Relaxed surfaces of Co2AgTe (P-3m1)

Miller indices refer to the conventional cell with roughly a = 4.2 Å, c = 10.5 Å. A slab's termination, or an adsorbate's site, needn't be the most stable one. Unless it was free, the lattice is the bulk crystal's, which may come from another functional.

A (0001) slab (4 Ag, 8 Co and 4 Te atoms), relaxed in r2SCAN with the first 6 atoms held:
16
Lattice="4.2653 0 0 -2.1327 3.6939 0 0 0 30.887" pbc="T T F"
Co 0 0 11.597
Ag 2.133 1.231 12.578
Te 0 2.463 13.785
Te 2.133 1.231 17.102
Ag 0 2.463 18.309
Co 0 0 19.29
Te 2.133 1.231 7.21
Ag 0 2.463 8.402
Co 0 0 9.378
Co 2.133 1.231 9.912
Co 0 2.463 11.069
Co 2.133 1.231 19.818
Co 0 2.463 20.976
Co 0 0 21.509
Ag 2.133 1.231 22.485
Te 0 2.463 23.678
